Relaxed surfaces of InSnRh6Al4 (Pmmm)

Miller indices refer to the conventional cell with roughly a = 6.0 Å, b = 3.0 Å, c = 9.7 Å. A slab's termination, or an adsorbate's site, needn't be the most stable one. Unless it was free, the lattice is the bulk crystal's, which may come from another functional.

A (001) slab (8 Al, 2 In, 12 Rh and 2 Sn atoms), relaxed in RPBE:
24
Lattice="6.0268 0 0 0 6.0242 0 0 0 24.2816" pbc="T T F"
In 0 3.012 7.432
Sn 3.013 0 7.542
Rh 1.502 1.509 9.16
Rh 4.525 1.509 9.16
Rh 1.502 4.515 9.16
Rh 4.525 4.515 9.16
Al 0 0 10.525
Al 3.013 3.012 10.517
Al 3.013 0 10.635
Al 0 3.012 10.661
Rh 1.512 1.506 12.141
Rh 4.515 1.506 12.141
Rh 1.512 4.518 12.141
Rh 4.515 4.518 12.141
Al 0 0 13.621
Al 3.013 3.012 13.646
Al 3.013 0 13.764
Al 0 3.012 13.757
Rh 1.502 1.503 15.122
Rh 4.525 1.503 15.122
Rh 1.502 4.521 15.122
Rh 4.525 4.521 15.122
Sn 3.013 3.012 16.74
In 0 0 16.85

A (001) slab with CO added as an adsorbate (8 Al, 1 C, 2 In, 1 O, 12 Rh and 2 Sn atoms), relaxed in RPBE with the first 18 atoms held:
26
Lattice="0 6.0242 0 -6.0268 0 0 0 0 24.2816" pbc="T T F"
In 0 3.012 6.182
Sn -3.013 0 6.292
Rh -4.525 1.509 7.91
Rh -1.502 1.509 7.91
Rh -4.525 4.515 7.91
Rh -1.502 4.515 7.91
Al 0 0 9.275
Al -3.013 3.012 9.267
Al -3.013 0 9.385
Al 0 3.012 9.411
Rh -4.515 1.506 10.891
Rh -1.512 1.506 10.891
Rh -4.515 4.518 10.891
Rh -1.512 4.518 10.891
Al 0 0 12.371
Al -3.013 3.012 12.396
Al -3.013 0 12.514
Al 0 3.012 12.507
Rh -1.496 1.511 13.867
Rh -1.496 4.513 13.867
Rh -4.563 1.412 13.976
Rh -4.563 4.612 13.976
C -4.765 0 15.424
Sn -2.987 3.012 15.571
In -1.718 0 16.196
O -4.874 0 16.622

A (001) slab with CO added as an adsorbate (8 Al, 1 C, 2 In, 1 O, 12 Rh and 2 Sn atoms), relaxed in RPBE with the first 18 atoms held:
26
Lattice="0 6.0242 0 -6.0268 0 0 0 0 24.2816" pbc="T T F"
In 0 3.012 6.182
Sn -3.013 0 6.292
Rh -4.525 1.509 7.91
Rh -1.502 1.509 7.91
Rh -4.525 4.515 7.91
Rh -1.502 4.515 7.91
Al 0 0 9.275
Al -3.013 3.012 9.267
Al -3.013 0 9.385
Al 0 3.012 9.411
Rh -4.515 1.506 10.891
Rh -1.512 1.506 10.891
Rh -4.515 4.518 10.891
Rh -1.512 4.518 10.891
Al 0 0 12.371
Al -3.013 3.012 12.396
Al -3.013 0 12.514
Al 0 3.012 12.507
Rh -4.535 1.513 13.794
Rh -1.48 1.527 13.879
Rh -4.518 4.479 13.865
Rh -1.572 4.599 14.12
Sn -3.133 2.729 15.644
In -5.637 0.08 15.68
C -2.078 5.237 15.821
O -2.411 5.574 16.906

A (001) slab (8 Al, 2 In, 12 Rh and 2 Sn atoms), relaxed in RPBE with the first 18 atoms held:
24
Lattice="0 6.0242 0 -6.0268 0 0 0 0 24.2816" pbc="T T F"
In 0 3.012 6.182
Sn -3.013 0 6.292
Rh -4.525 1.509 7.91
Rh -1.502 1.509 7.91
Rh -4.525 4.515 7.91
Rh -1.502 4.515 7.91
Al 0 0 9.275
Al -3.013 3.012 9.267
Al -3.013 0 9.385
Al 0 3.012 9.411
Rh -4.515 1.506 10.891
Rh -1.512 1.506 10.891
Rh -4.515 4.518 10.891
Rh -1.512 4.518 10.891
Al 0 0 12.371
Al -3.013 3.012 12.396
Al -3.013 0 12.514
Al 0 3.012 12.507
Rh -4.547 1.51 13.88
Rh -1.475 1.506 13.878
Rh -4.547 4.515 13.88
Rh -1.475 4.518 13.878
In -3.007 0 15.648
Sn -3.002 3.012 15.572
